Relaxed structures from a DFT study of interstitial H at the I1 stacking fault on (0001) in GaN (P63mc)

They can include metastable forms and reference structures, such as a clean host or a free molecule. Learned potentials proposed many of the starting structures, and made any amorphous part.

A guest at one site (Ga108HN108, charge +1), relaxed in r2SCAN:
217
Lattice="9.551 -5.5143 0 0 11.0286 0 -1.5918 0.9191 23.3344" pbc="T T T"
Ga 4.776 -2.758 0.006
Ga 7.96 -2.757 0.004
Ga 0 0 0.006
Ga 3.184 0 0.006
Ga 6.369 0 0.006
Ga 1.592 2.758 0.006
Ga 4.777 2.758 0.006
Ga 7.96 2.757 0.004
Ga 0.001 5.514 0.004
Ga 3.184 5.514 0.004
Ga 6.368 5.514 0.004
Ga 1.593 8.27 0.006
N 4.776 -2.757 1.954
N 7.96 -2.757 1.953
N 0.001 0 1.954
N 3.184 0 1.954
N 6.368 0 1.954
N 1.592 2.757 1.954
N 4.776 2.757 1.954
N 7.96 2.757 1.953
N 0.001 5.514 1.953
N 3.184 5.514 1.953
N 6.368 5.514 1.953
N 1.593 8.271 1.954
Ga 6.368 -3.676 2.593
Ga 1.592 -0.919 2.594
Ga 4.776 -0.919 2.594
Ga 7.96 -0.919 2.593
Ga 0.001 1.838 2.594
Ga 3.184 1.838 2.594
Ga 6.368 1.838 2.594
Ga 1.593 4.595 2.593
Ga 4.776 4.595 2.593
Ga 7.96 4.595 2.593
Ga 0.001 7.352 2.593
Ga 3.184 7.352 2.594
N 6.368 -3.676 4.546
N 1.593 -0.918 4.547
N 4.776 -0.919 4.546
N 7.96 -0.919 4.546
N 0.001 1.838 4.547
N 3.184 1.838 4.547
N 6.368 1.838 4.546
N 1.593 4.595 4.546
N 4.776 4.595 4.546
N 7.961 4.596 4.546
N 0.001 7.353 4.546
N 3.184 7.353 4.546
Ga 4.776 -2.757 5.181
Ga 7.96 -2.757 5.182
Ga 0.001 0 5.183
Ga 3.184 0 5.183
Ga 6.368 0 5.181
Ga 1.593 2.757 5.183
Ga 4.776 2.757 5.182
Ga 7.96 2.758 5.181
Ga 0.001 5.514 5.181
Ga 3.184 5.514 5.181
Ga 6.368 5.514 5.181
Ga 1.593 8.272 5.182
N 4.777 -2.756 7.137
N 7.961 -2.758 7.138
N 0.001 0.001 7.14
N 3.184 0.001 7.14
N 6.368 0 7.137
N 1.593 2.757 7.14
N 4.775 2.757 7.138
N 7.96 2.758 7.137
N 0.002 5.515 7.137
N 3.184 5.514 7.137
N 6.369 5.514 7.137
N 1.593 8.273 7.138
Ga 6.368 -3.676 7.767
Ga 1.593 -0.918 7.771
Ga 4.776 -0.919 7.769
Ga 7.96 -0.919 7.767
Ga 0.001 1.838 7.771
Ga 3.184 1.838 7.771
Ga 6.368 1.838 7.767
Ga 1.593 4.595 7.769
Ga 4.776 4.596 7.767
Ga 7.96 4.596 7.769
Ga 0.001 7.353 7.767
Ga 3.185 7.353 7.767
N 6.369 -3.676 9.725
N 1.593 -0.917 9.735
N 4.775 -0.918 9.731
N 7.96 -0.919 9.725
N 0.002 1.838 9.735
N 3.183 1.838 9.735
N 6.368 1.838 9.725
N 1.593 4.594 9.731
N 4.776 4.596 9.725
N 7.962 4.597 9.731
N 0.001 7.353 9.725
N 3.185 7.353 9.725
Ga 4.777 -2.759 10.353
Ga 7.957 -2.755 10.353
Ga 3.187 -0.001 10.355
Ga 6.37 0.001 10.353
Ga 1.593 2.761 10.354
Ga 4.78 2.759 10.353
Ga 7.959 2.756 10.353
Ga 0 5.517 10.353
Ga 3.186 5.517 10.353
Ga 6.366 5.515 10.353
Ga 1.593 8.268 10.353
Ga -0.002 11.028 10.355
N 4.778 -2.757 12.313
N 7.957 -2.755 12.315
N 0.003 0.001 12.343
N 3.183 0.002 12.343
N 6.369 -0.001 12.313
N 1.593 2.757 12.342
N 4.779 2.759 12.315
N 7.959 2.757 12.313
N 0.001 5.517 12.313
N 3.184 5.517 12.313
N 6.367 5.514 12.313
N 1.593 8.269 12.315
Ga 7.945 -4.588 12.948
Ga 1.593 0.921 12.881
Ga 4.792 0.927 12.949
Ga 7.96 0.92 12.949
Ga -0.014 3.687 12.947
Ga 3.199 3.687 12.947
Ga 4.777 6.434 12.949
Ga 0 9.174 12.948
Ga 3.186 9.174 12.948
Ga 6.365 -1.836 12.954
Ga 6.371 3.678 12.954
Ga 1.593 6.431 12.954
N 6.369 -1.839 14.91
N 4.803 0.925 14.903
N 7.959 0.919 14.904
N -0.02 3.698 14.902
N 3.205 3.698 14.902
N 6.367 3.675 14.91
N 1.593 6.434 14.91
N 4.777 6.433 14.904
N 7.933 6.439 14.903
N -0.008 9.162 14.903
N 3.193 9.162 14.903
N 1.593 0.916 15.002
Ga 3.313 -0.076 15.546
Ga 1.593 2.914 15.544
Ga -0.128 10.952 15.546
Ga 7.954 -2.755 15.562
Ga 6.391 -0.006 15.557
Ga 7.943 2.74 15.557
Ga 4.782 2.76 15.562
Ga -0.006 5.538 15.557
Ga 3.192 5.538 15.557
Ga 6.345 5.508 15.557
Ga 1.593 8.265 15.562
Ga 4.793 8.254 15.557
H 1.591 0.937 16.027
N 4.777 -2.758 17.504
N 7.961 -2.758 17.506
N 0.002 0 17.491
N 3.183 0 17.491
N 6.369 -0.001 17.504
N 1.593 2.755 17.489
N 4.776 2.756 17.506
N 7.96 2.756 17.504
N 0.001 5.514 17.504
N 3.185 5.514 17.504
N 6.368 5.514 17.504
N 1.593 8.272 17.506
Ga 7.955 -4.593 18.156
Ga 6.368 -1.838 18.155
Ga 1.593 0.918 18.196
Ga 4.781 0.921 18.156
Ga 7.96 0.919 18.157
Ga -0.004 3.678 18.156
Ga 3.189 3.678 18.156
Ga 6.369 3.676 18.155
Ga 1.593 6.432 18.155
Ga 4.776 6.433 18.157
Ga 0.001 9.185 18.156
Ga 3.185 9.185 18.156
N 7.961 -4.596 20.099
N 3.184 -1.837 20.099
N 6.369 -1.839 20.1
N 1.593 0.919 20.113
N 4.775 0.918 20.099
N 7.96 0.919 20.101
N 0.002 3.675 20.099
N 3.183 3.675 20.099
N 6.368 3.676 20.1
N 1.593 6.433 20.1
N 4.776 6.433 20.101
N 0.001 9.191 20.099
Ga 4.777 -2.758 20.748
Ga 7.96 -2.757 20.748
Ga 6.369 -0.001 20.748
Ga 4.776 2.757 20.748
Ga 7.959 2.756 20.748
Ga 0.001 5.515 20.748
Ga 3.184 5.515 20.748
Ga 6.367 5.513 20.748
Ga 1.593 8.271 20.748
Ga 3.191 -0.004 20.755
Ga 1.593 2.764 20.755
Ga -0.005 11.025 20.755
N 4.776 -2.757 22.694
N 7.96 -2.757 22.694
N 0.001 0 22.697
N 3.185 0 22.697
N 6.368 0 22.694
N 1.593 2.757 22.697
N 4.776 2.757 22.694
N 7.96 2.757 22.694
N 0.001 5.514 22.694
N 3.184 5.514 22.694
N 6.368 5.514 22.694
N 1.593 8.272 22.694
